Relaxed structures from a DFT study of the aqueous equilibrium [Zr(H3SiO4)(OH)3(H2O)2] + H4SiO4 ⇌ [Zr(H3SiO4)2(OH)2(H2O)3]; ligand, in any protonation state: silicate

They can include metastable forms and fragments. Learned potentials proposed many of the starting structures.

A dissolved species (12 H, 12 O, 2 Si and 1 Zr atoms, singlet), relaxed in B3LYP-D4 in a continuum of water:
27
pbc="F F F"
Zr 0.883 -0.428 0.932
O -0.444 -2.566 -1.792
Si -0.322 -0.986 -2.222
O 0.479 -0.184 -1.087
O 0.33 -0.823 -3.723
O -1.879 -0.447 -2.404
O -1 0.015 1.516
Si -2.297 0.889 1.111
O -3.387 1.033 2.334
O -3.209 0.198 -0.058
O -1.781 2.388 0.651
O 3.026 -0.357 0.047
O 1.877 -0.275 2.654
O 1.076 1.951 0.729
O 0.675 -2.425 0.699
H -0.074 -2.744 -0.891
H 1.283 -0.963 -3.822
H -2.033 0.303 -2.999
H -3.101 1.483 3.143
H -2.768 -0.035 -0.906
H -0.809 2.48 0.627
H 3.762 0.017 0.557
H 3.14 -0.059 -0.87
H 2.733 -0.04 3.033
H 1.516 2.413 1.461
H 1.503 2.271 -0.083
H 0.823 -3.111 1.364

A dissolved species (14 H, 13 O, 2 Si and 1 Zr atoms, singlet), relaxed in B3LYP-D4 in a continuum of water:
30
pbc="F F F"
Zr -0.309 -1.184 -0.361
O -0.734 1.143 3.188
Si 0.128 -0.219 2.842
O -0.558 -1.113 1.696
O 1.648 0.196 2.348
O 0.304 -0.993 4.282
O 1.585 2.451 0.712
Si 0.804 2.082 -0.679
O -0.248 0.888 -0.526
O 0.158 3.529 -1.121
O 1.861 1.558 -1.853
O -0.692 -3.099 -0.822
O 1.076 -1.017 -2.293
O -1.597 -0.877 -2.367
O 1.664 -1.388 0.277
O -2.64 -0.913 0.147
H -1.053 1.669 2.439
H 1.899 -0.399 1.576
H -0.496 -1.235 4.773
H 1.689 1.718 1.362
H -0.24 3.596 -2.001
H 2.649 2.079 -2.068
H -1.156 -3.584 -1.516
H 0.518 -1.032 -3.088
H 1.514 -0.131 -2.295
H -1.87 0.041 -2.528
H -2.402 -1.412 -2.453
H 2.354 -1.435 -0.399
H -2.688 -0.647 1.081
H -3.169 -0.27 -0.35

A dissolved species (10 H, 11 O, 2 Si and 1 Zr atoms, singlet), relaxed in B3LYP-D4 in a continuum of water:
24
pbc="F F F"
Zr -0.847 -0.329 1.556
O -1.363 -1.008 -0.282
Si -1.007 -1.239 -1.826
O 0.507 -1.817 -2.08
O -2.053 -2.328 -2.465
O -1.152 0.248 -2.558
O 0.697 0.746 0.811
Si 1.497 1.407 -0.413
O 2.561 2.569 0.04
O 0.534 2.193 -1.477
O 2.273 0.142 -1.161
O -2.468 0.739 1.976
O -0.74 -2.088 2.476
O 0.185 0.402 3.515
H 2.876 0.358 -1.89
H -0.138 1.626 -1.92
H -3.109 0.547 2.676
H -0.039 -2.444 3.04
H -1.889 -2.669 -3.356
H 0.458 1.333 3.564
H -1.019 0.289 -3.518
H 3.218 2.352 0.717
H 1.237 -1.22 -1.797
H -0.22 0.191 4.372

A dissolved species (12 H, 12 O, 2 Si and 1 Zr atoms, singlet), relaxed in B3LYP-D4 in a continuum of water:
27
pbc="F F F"
Zr 1.032 0.06 0.953
O 0.279 -1.044 -3.497
Si -0.354 -0.658 -2.031
O 0.662 0.166 -1.105
O -1.756 0.148 -2.376
O -0.88 -1.983 -1.193
O -0.898 0.34 1.441
Si -2.481 0.202 1.138
O -3.411 0.523 2.448
O -2.879 -1.344 0.749
O -2.926 1.238 -0.062
O 3.199 -0.212 0.133
O 1.979 0.451 2.668
O 1.397 2.317 0.543
O 0.855 -1.969 0.929
H 1.212 -1.303 -3.538
H -1.76 0.758 -3.129
H -0.266 -2.22 -0.449
H -3.294 1.369 2.903
H -2.326 -1.737 0.041
H -2.574 1.009 -0.95
H 3.948 0.185 0.605
H 3.355 -0.055 -0.813
H 2.763 0.909 2.997
H 2.062 2.814 1.046
H 1.459 2.62 -0.377
H 1.602 -2.584 0.927

A dissolved species with 12 outer waters (36 H, 24 O, 2 Si and 1 Zr atoms, singlet), relaxed in B3LYP-D4 in a continuum of water:
63
pbc="F F F"
Zr 0.023 -0.688 0.32
O -1.731 -2.956 -1.886
Si -1.48 -1.496 -2.612
O -0.349 -0.697 -1.78
O -1.052 -1.705 -4.189
O -2.938 -0.745 -2.668
O -1.831 -0.022 0.59
Si -3.231 0.765 0.623
O -3.893 0.647 2.124
O -4.308 0.162 -0.445
O -2.994 2.36 0.238
O 2.186 -1.083 -0.217
O 0.585 -0.42 2.297
O 0.744 1.531 0.104
O -0.37 -2.654 0.415
H -1.263 -3.033 -1.008
H -0.164 -2.046 -4.373
H -3.015 0.084 -3.224
H -3.204 0.685 2.823
H -3.897 -0.223 -1.258
H -2.339 2.807 0.827
H 2.872 -0.979 0.49
H 2.551 -0.611 -1.019
H 1.097 -1.113 2.762
H 1.547 1.692 0.666
H 0.915 1.853 -0.802
H 0.264 -3.325 0.763
O -0.882 3.067 1.899
H -1.085 2.368 2.567
H -0.316 2.608 1.244
O 0.696 1.563 -2.691
H 0.253 0.69 -2.487
H 0.594 1.714 -3.643
O 3.988 -0.646 1.777
H 3.701 0.27 2.002
H 4.942 -0.609 1.612
O 1.391 3.833 3.376
H 0.555 3.73 2.867
H 1.76 4.682 3.088
O -1.77 3.001 -2.193
H -2.177 2.748 -1.334
H -0.895 2.562 -2.214
O 3.109 0.246 -2.342
H 2.337 0.834 -2.521
H 3.831 0.842 -2.091
O -1.439 0.911 3.547
H -0.703 0.35 3.179
H -1.261 0.996 4.495
O -3.157 1.535 -3.999
H -2.645 2.13 -3.387
H -2.672 1.551 -4.838
O 2.422 -2.38 3.212
H 3.128 -1.827 2.802
H 2.721 -2.572 4.113
O 1.463 -4.362 1.563
H 1.885 -3.704 2.166
H 2.167 -4.637 0.956
O 2.444 1.562 2.168
H 2.207 2.38 2.663
H 1.748 0.893 2.399
O -1.292 -5.312 -3.281
H -0.338 -5.339 -3.444
H -1.434 -4.47 -2.79

A dissolved species with 12 outer waters (36 H, 24 O, 2 Si and 1 Zr atoms, singlet), relaxed in B3LYP-D4 in a continuum of water:
63
pbc="F F F"
Zr -0.77 -0.834 0.494
O -3.168 -1.533 -3.095
Si -1.959 -0.439 -2.866
O -1.174 -0.618 -1.487
O -0.822 -0.55 -4.051
O -2.78 0.985 -2.942
O -2.382 0.247 1.071
Si -3.179 1.61 0.712
O -4.143 2.104 1.933
O -4.203 1.459 -0.56
O -2.038 2.763 0.357
O 1.278 -1.448 -0.365
O 0.303 -0.925 2.282
O 0.255 1.294 0.378
O -1.515 -2.685 0.683
H -2.944 -2.472 -3.027
H -1.094 -0.536 -5.006
H -2.208 1.795 -2.825
H -3.698 2.145 2.821
H -3.792 1.286 -1.437
H -1.126 2.397 0.449
H 2.032 -1.103 0.186
H 1.446 -1.183 -1.307
H 1.249 -0.701 2.244
H 0.832 1.582 1.141
H 0.714 1.565 -0.446
H -1.193 -3.304 1.356
O 0.627 -3.598 2.833
H 0.474 -2.629 2.697
H 0.982 -3.896 1.965
O 1.503 1.931 -2.008
H 1.609 1.056 -2.464
H 1.873 2.601 -2.602
O 1.705 2.045 2.499
H 2.356 1.321 2.484
H 1.051 1.774 3.183
O -1.198 3.053 -2.338
H -0.305 2.665 -2.238
H -1.541 3.109 -1.42
O -0.346 0.954 4.059
H -0.083 0.634 4.935
H -0.2 0.182 3.438
O -2.813 2.145 4.281
H -1.931 1.707 4.178
H -2.611 3.051 4.56
O 1.534 -4.19 0.244
H 2.475 -4.41 0.174
H 1.468 -3.26 -0.066
O 3.765 1.682 -0.298
H 3.866 2.517 0.184
H 2.975 1.814 -0.869
O 1.631 -0.608 -2.928
H 0.796 -0.675 -3.458
H 2.348 -0.932 -3.493
O 3.078 -0.364 1.327
H 3.404 0.388 0.763
H 3.863 -0.883 1.556
O 2.704 -3.716 4.624
H 1.965 -3.664 3.967
H 3.296 -2.988 4.383
O -1.622 -0.519 -6.616
H -1.172 0.153 -7.154
H -1.448 -1.356 -7.075

A dissolved species with 12 outer waters (38 H, 25 O, 2 Si and 1 Zr atoms, singlet), relaxed in B3LYP-D4 in a continuum of water:
66
pbc="F F F"
Zr 0.427 -1.217 -0.124
O -0.165 0.905 3.62
Si 0.725 -0.394 3.161
O 0.037 -1.19 1.943
O 2.249 0.068 2.725
O 0.928 -1.345 4.493
O 2.273 2.521 1.409
Si 1.601 2.206 -0.055
O 1.017 0.732 -0.157
O 0.392 3.336 -0.22
O 2.708 2.401 -1.256
O -0.499 -2.998 -0.515
O 1.837 -1.809 -1.881
O -0.439 -0.414 -2.144
O 2.274 -1.786 0.735
O -1.797 -0.384 0.213
H -0.612 1.408 2.88
H 2.554 -0.523 1.985
H 0.139 -1.693 4.935
H 2.35 1.727 1.988
H -0.243 3.109 -0.944
H 3.136 3.292 -1.382
H -1.427 -3.195 -0.265
H 1.351 -1.803 -2.72
H 2.574 -1.137 -2.002
H -0.791 0.505 -2.121
H -1.039 -0.949 -2.719
H 3.016 -1.956 0.139
H -2.192 -0.821 1.001
H -2.441 -0.562 -0.515
O -2.517 -1.909 2.468
H -2.746 -1.3 3.206
H -1.534 -1.835 2.393
O -3.644 -1.258 -1.597
H -3.201 -1.529 -2.436
H -4.464 -0.809 -1.85
O -3.245 -3.396 0.198
H -3.135 -2.932 1.053
H -3.524 -2.69 -0.423
O 3.766 0.007 -2.113
H 4.113 0.104 -3.013
H 3.429 0.902 -1.864
O -1.352 2.223 -2.031
H -2.228 2.227 -1.611
H -1.492 2.629 -2.901
O -0.531 -4.134 -2.923
H -0.432 -3.741 -2.007
H 0.36 -4.129 -3.302
O 3.71 4.886 -1.488
H 3.856 5.16 -2.406
H 2.902 5.377 -1.194
O -2.701 -0.054 4.559
H -1.848 0.377 4.337
H -3.366 0.644 4.456
O -1.505 2.079 1.61
H -0.938 2.673 1.081
H -1.657 1.302 1.028
O -2.029 -2.027 -3.657
H -2.106 -1.888 -4.612
H -1.503 -2.862 -3.525
O 1.366 5.927 -0.5
H 0.91 5.058 -0.406
H 0.833 6.424 -1.139
O 2.314 -3.554 2.826
H 1.895 -3.038 3.535
H 2.299 -2.946 2.042

A dissolved species with 12 outer waters (38 H, 25 O, 2 Si and 1 Zr atoms, singlet), relaxed in B3LYP-D4 in a continuum of water:
66
pbc="F F F"
Zr -0.672 -0.47 0.122
O 0.037 1.509 3.547
Si 0.591 0.001 3.149
O -0.427 -0.79 2.176
O 2.032 0.145 2.343
O 0.795 -0.685 4.613
O 2.275 2.461 0.848
Si 0.883 2.658 -0.013
O -0.182 1.514 0.354
O 0.382 4.175 0.33
O 1.165 2.501 -1.639
O -1.538 -2.219 -0.547
O 0.415 -0.173 -1.925
O -2.234 0.475 -1.383
O 1.302 -1.255 0.265
O -2.765 -0.03 1.143
H -0.363 2.005 2.815
H 1.975 -0.427 1.515
H 1.145 -1.615 4.637
H 2.3 1.662 1.432
H -0.399 4.517 -0.178
H 1.95 2.961 -2.053
H -2.071 -2.261 -1.361
H 0.162 -0.657 -2.752
H 0.695 0.741 -2.135
H -1.928 1.269 -1.885
H -2.525 -0.184 -2.061
H 1.762 -1.086 -0.571
H -3.157 -0.902 1.405
H -3.331 0.303 0.426
O -2.773 -1.604 -3.047
H -3.498 -1.736 -3.675
H -1.932 -1.721 -3.551
O -1.374 2.713 -2.725
H -1.49 2.709 -3.687
H -0.403 2.68 -2.566
O 4.66 3.297 -0.247
H 3.863 2.945 0.218
H 5.286 2.557 -0.269
O 3.334 3.716 -2.605
H 3.744 3.228 -3.335
H 3.93 3.573 -1.826
O 0.58 -3.881 -0.242
H 1.084 -3.062 -0.017
H -0.31 -3.478 -0.408
O -1.437 1.893 5.897
H -0.914 1.744 5.078
H -1.242 1.121 6.449
O 1.054 -3.98 -2.973
H 0.922 -4.009 -1.992
H 0.725 -4.833 -3.297
O -3.409 -2.66 1.43
H -2.763 -2.681 0.681
H -4.259 -2.918 1.043
O 1.639 -3.253 4.466
H 0.98 -3.508 3.769
H 1.414 -3.79 5.241
O -1.794 4.938 -1.127
H -1.761 4.223 -1.804
H -1.654 5.761 -1.621
O -0.248 -3.567 2.539
H 0.073 -3.875 1.669
H -0.39 -2.601 2.404
O -0.227 -1.809 -3.963
H 0.233 -2.637 -3.657
H 0.084 -1.641 -4.865
